Relaxed structures: P21/m TaS3(10-1) on Fm-3m Cu(111)

2 cells of TaS3(10-1) on 18 of Cu(111), with [010] along [2-31]; the film is strained by +1.2% and −2.0% in the plane and +0.5% along its normal. The learned potential PET-MAD placed the film on the substrate, for up to three pairs of terminations. DFT then relaxed up to 6 Å on each side of the interface, with the rest of the substrate held and the rest of the film rigid, and the same atoms of each slab alone.

The interface (108 Cu, 72 S and 24 Ta atoms), relaxed in r2SCAN+rVV10:
204
Lattice="-1.262 6.5574 0 -15.1436 0 0 0 0 43.2" pbc="T T F"
Cu -13.881 0.724 7.479
Cu -11.357 0.724 7.479
Cu -8.833 0.724 7.479
Cu -6.309 0.724 7.479
Cu -3.785 0.724 7.479
Cu -1.261 0.724 7.479
Cu -15.143 2.909 7.479
Cu -12.619 2.909 7.479
Cu -10.095 2.909 7.479
Cu -7.571 2.909 7.479
Cu -5.047 2.909 7.479
Cu -2.523 2.909 7.479
Cu -13.881 5.095 7.479
Cu -11.357 5.095 7.479
Cu -8.833 5.095 7.479
Cu -6.309 5.095 7.479
Cu -3.785 5.095 7.479
Cu -1.261 5.095 7.479
Cu -15.144 1.452 9.507
Cu -12.62 1.452 9.507
Cu -10.096 1.452 9.507
Cu -7.572 1.452 9.507
Cu -5.048 1.452 9.507
Cu -2.524 1.452 9.507
Cu -13.882 3.638 9.507
Cu -11.358 3.638 9.507
Cu -8.834 3.638 9.507
Cu -6.31 3.638 9.507
Cu -3.786 3.638 9.507
Cu -1.262 3.638 9.507
Cu -15.144 5.824 9.507
Cu -12.62 5.824 9.507
Cu -10.096 5.824 9.507
Cu -7.572 5.824 9.507
Cu -5.048 5.824 9.507
Cu -2.524 5.824 9.507
Cu -15.139 0.002 11.54
Cu -12.615 0.002 11.54
Cu -10.091 0.002 11.54
Cu -7.567 0.002 11.54
Cu -5.043 0.002 11.54
Cu -2.519 0.002 11.54
Cu -13.877 2.188 11.54
Cu -11.353 2.188 11.54
Cu -8.829 2.188 11.54
Cu -6.305 2.188 11.54
Cu -3.781 2.188 11.54
Cu -1.257 2.188 11.54
Cu -15.139 4.374 11.54
Cu -12.615 4.374 11.54
Cu -10.091 4.374 11.54
Cu -7.567 4.374 11.54
Cu -5.043 4.374 11.54
Cu -2.519 4.374 11.54
Cu -13.901 0.73 13.592
Cu -11.374 0.74 13.575
Cu -8.824 0.748 13.568
Cu -6.301 0.719 13.617
Cu -3.79 0.723 13.61
Cu -1.276 0.73 13.597
Cu -15.159 2.921 13.616
Cu -12.638 2.924 13.584
Cu -10.09 2.936 13.559
Cu -7.558 2.919 13.601
Cu -5.05 2.916 13.618
Cu -2.537 2.923 13.615
Cu -13.889 5.099 13.591
Cu -11.353 5.117 13.58
Cu -8.817 5.12 13.602
Cu -6.316 5.1 13.63
Cu -3.803 5.096 13.612
Cu -1.278 5.093 13.598
Cu -7.564 1.439 15.645
Cu -12.674 1.457 15.623
Cu -10.117 1.475 15.563
Cu -2.552 1.455 15.649
Cu -11.378 3.641 15.585
Cu -8.826 3.649 15.61
Cu -15.169 5.805 15.619
Cu -12.638 5.829 15.613
Cu -2.553 5.807 15.641
Cu -10.09 5.88 15.612
Cu -5.058 1.437 15.668
Cu -15.183 1.459 15.655
Cu -13.909 3.637 15.676
Cu -6.327 3.642 15.706
Cu -3.818 3.641 15.715
Cu -1.297 3.638 15.703
Cu -5.082 5.811 15.704
Cu -7.578 5.813 15.777
Cu -10.093 4.394 17.509
Cu -10.151 0.009 17.582
Cu -11.448 2.17 17.588
Cu -8.847 2.172 17.59
Cu -13.938 6.547 17.626
Cu -3.779 6.545 17.645
Cu -1.27 6.549 17.615
Cu -6.331 2.173 17.671
Cu -3.814 2.176 17.708
Cu -1.316 2.169 17.723
Cu -15.161 4.384 17.73
Cu -12.661 4.367 17.672
Cu -7.555 0.025 17.82
Cu -5.026 0.024 17.809
Cu -13.946 2.182 17.75
Cu -7.632 4.324 17.836
Cu -5.095 4.361 17.798
Cu -2.55 4.384 17.768
S -10.206 1.539 19.462
S -10.871 4.781 19.532
S -4.537 0.993 19.987
S -5.103 4.273 20.101
S -7.355 0.369 20.236
S -1.764 1.615 20.157
S -7.928 3.699 20.232
S -2.495 4.839 20.188
S -14.845 2.013 20.432
S -15.514 5.266 20.363
S -11.753 1.161 21.016
S -12.419 4.419 21
Ta -6.129 2.346 21.428
Ta -10.247 3.186 21.376
Ta -6.75 5.647 21.435
Ta -10.89 6.445 21.37
Ta -0.611 0.115 21.842
Ta -1.251 3.426 21.859
S -8.623 1.788 22.63
S -3.666 2.881 22.565
S -4.293 6.177 22.561
S -9.264 5.069 22.653
S -13.523 0.638 22.992
S -14.156 3.93 22.998
S -5.759 0.736 23.273
S -6.387 4.015 23.271
S -1.073 1.742 23.692
S -11.316 2.903 23.681
S -1.711 5.029 23.708
S -11.948 6.183 23.682
Ta -3.488 1.222 24.431
Ta -4.119 4.5 24.431
Ta -13.817 2.313 24.883
Ta -14.447 5.591 24.883
Ta -9.74 1.513 24.975
Ta -10.371 4.792 24.975
S -7.64 0.231 25.461
S -8.271 3.51 25.461
S -4.995 2.618 25.851
S -5.626 5.897 25.851
S -12.028 1.007 26.026
S -12.659 4.286 26.026
S -14.782 0.395 26.139
S -2.94 3.034 26.102
S -15.413 3.673 26.139
S -3.571 6.312 26.102
S -9.795 3.209 26.831
S -10.426 6.488 26.831
S -6.926 2.171 28.48
S -7.557 5.449 28.48
S -1.327 1.704 29.162
S -13.774 2.33 29.195
S -1.958 4.983 29.162
S -14.405 5.609 29.195
S -4.071 1.09 29.276
S -4.702 4.368 29.276
S -11.73 2.765 29.449
S -12.361 6.043 29.449
S -8.455 1.872 29.847
S -9.085 5.151 29.847
Ta -6.358 0.59 30.335
Ta -6.989 3.869 30.335
Ta -2.914 3.058 30.42
Ta -3.545 6.337 30.42
Ta -12.603 0.874 30.87
Ta -13.234 4.153 30.87
S -15.008 0.336 31.583
S -15.639 3.614 31.583
S -5.427 2.475 31.654
S -6.058 5.754 31.654
S -10.341 1.367 31.995
S -10.972 4.645 31.995
S -2.577 1.444 32.3
S -3.208 4.723 32.3
S -7.473 0.327 32.664
S -13.06 2.479 32.704
S -8.104 3.606 32.664
S -13.691 5.758 32.704
Ta -15.466 1.943 33.419
Ta -16.097 5.222 33.419
Ta -10.623 3.03 33.883
Ta -11.254 6.309 33.883
Ta -6.539 2.207 33.984
Ta -7.17 5.486 33.984
S -4.443 0.923 34.486
S -5.074 4.202 34.486
S -1.206 0.056 34.842
S -1.837 3.335 34.842
S -8.835 1.711 35.017
S -9.466 4.989 35.017
S -14.298 0.482 35.103
S -11.591 1.12 35.12
S -14.929 3.76 35.103
S -12.222 4.398 35.12
S -5.963 0.603 35.854
S -6.594 3.882 35.854

The strained slab of P21/m TaS3(10-1) alone (72 S and 24 Ta atoms), relaxed in r2SCAN+rVV10:
96
Lattice="-1.262 6.5574 0 -15.1436 0 0 0 0 30.24" pbc="T T F"
S -10.187 1.519 6.924
S -10.817 4.798 6.924
S -4.577 1.011 7.649
S -5.208 4.29 7.649
S -1.887 1.639 7.665
S -2.518 4.918 7.665
S -7.332 0.411 7.751
S -7.963 3.69 7.751
S -14.969 2.058 7.901
S -15.6 5.337 7.901
S -11.722 1.201 8.281
S -12.353 4.48 8.281
Ta -10.251 3.197 8.791
Ta -10.882 6.476 8.791
Ta -6.173 2.372 8.893
Ta -6.804 5.651 8.893
Ta -0.703 0.176 9.333
Ta -1.334 3.455 9.333
S -8.694 1.801 10.119
S -3.745 2.918 10.056
S -9.325 5.08 10.119
S -4.376 6.196 10.056
S -13.588 0.679 10.461
S -14.219 3.958 10.461
S -5.838 0.755 10.778
S -6.469 4.034 10.778
S -11.385 2.933 11.117
S -12.016 6.211 11.117
S -1.16 1.787 11.175
S -1.791 5.065 11.175
Ta -3.568 1.248 11.897
Ta -4.199 4.527 11.897
Ta -13.897 2.339 12.348
Ta -14.528 5.618 12.348
Ta -9.821 1.539 12.441
Ta -10.452 4.818 12.441
S -7.721 0.258 12.926
S -8.352 3.536 12.926
S -5.076 2.645 13.317
S -5.707 5.923 13.317
S -12.109 1.034 13.491
S -12.74 4.312 13.491
S -14.863 0.421 13.604
S -3.02 3.06 13.567
S -15.494 3.7 13.604
S -3.651 6.339 13.567
S -9.875 3.236 14.296
S -10.507 6.514 14.296
S -7.006 2.197 15.945
S -7.637 5.476 15.945
S -1.408 1.731 16.628
S -2.039 5.009 16.628
S -4.152 1.116 16.741
S -13.854 2.356 16.66
S -4.783 4.395 16.741
S -14.485 5.635 16.66
S -11.81 2.791 16.915
S -12.441 6.07 16.915
S -8.535 1.898 17.312
S -9.166 5.177 17.312
Ta -6.438 0.617 17.801
Ta -7.069 3.896 17.801
Ta -2.995 3.084 17.885
Ta -3.626 6.363 17.885
Ta -12.683 0.901 18.335
Ta -13.314 4.179 18.335
S -15.088 0.362 19.048
S -15.719 3.641 19.048
S -5.507 2.502 19.119
S -6.138 5.78 19.119
S -10.421 1.393 19.46
S -11.052 4.672 19.46
S -2.657 1.471 19.765
S -3.288 4.75 19.765
S -7.553 0.353 20.13
S -8.184 3.632 20.13
S -13.14 2.506 20.169
S -13.771 5.785 20.169
Ta -0.403 1.97 20.884
Ta -1.034 5.248 20.884
Ta -10.704 3.057 21.348
Ta -11.335 6.335 21.348
Ta -6.619 2.233 21.449
Ta -7.25 5.512 21.449
S -4.524 0.95 21.951
S -5.154 4.228 21.951
S -1.287 0.083 22.308
S -1.918 3.361 22.308
S -8.915 1.737 22.482
S -9.546 5.016 22.482
S -14.379 0.508 22.569
S -11.672 1.146 22.585
S -15.01 3.787 22.569
S -12.303 4.425 22.585
S -6.044 0.63 23.319
S -6.675 3.909 23.319
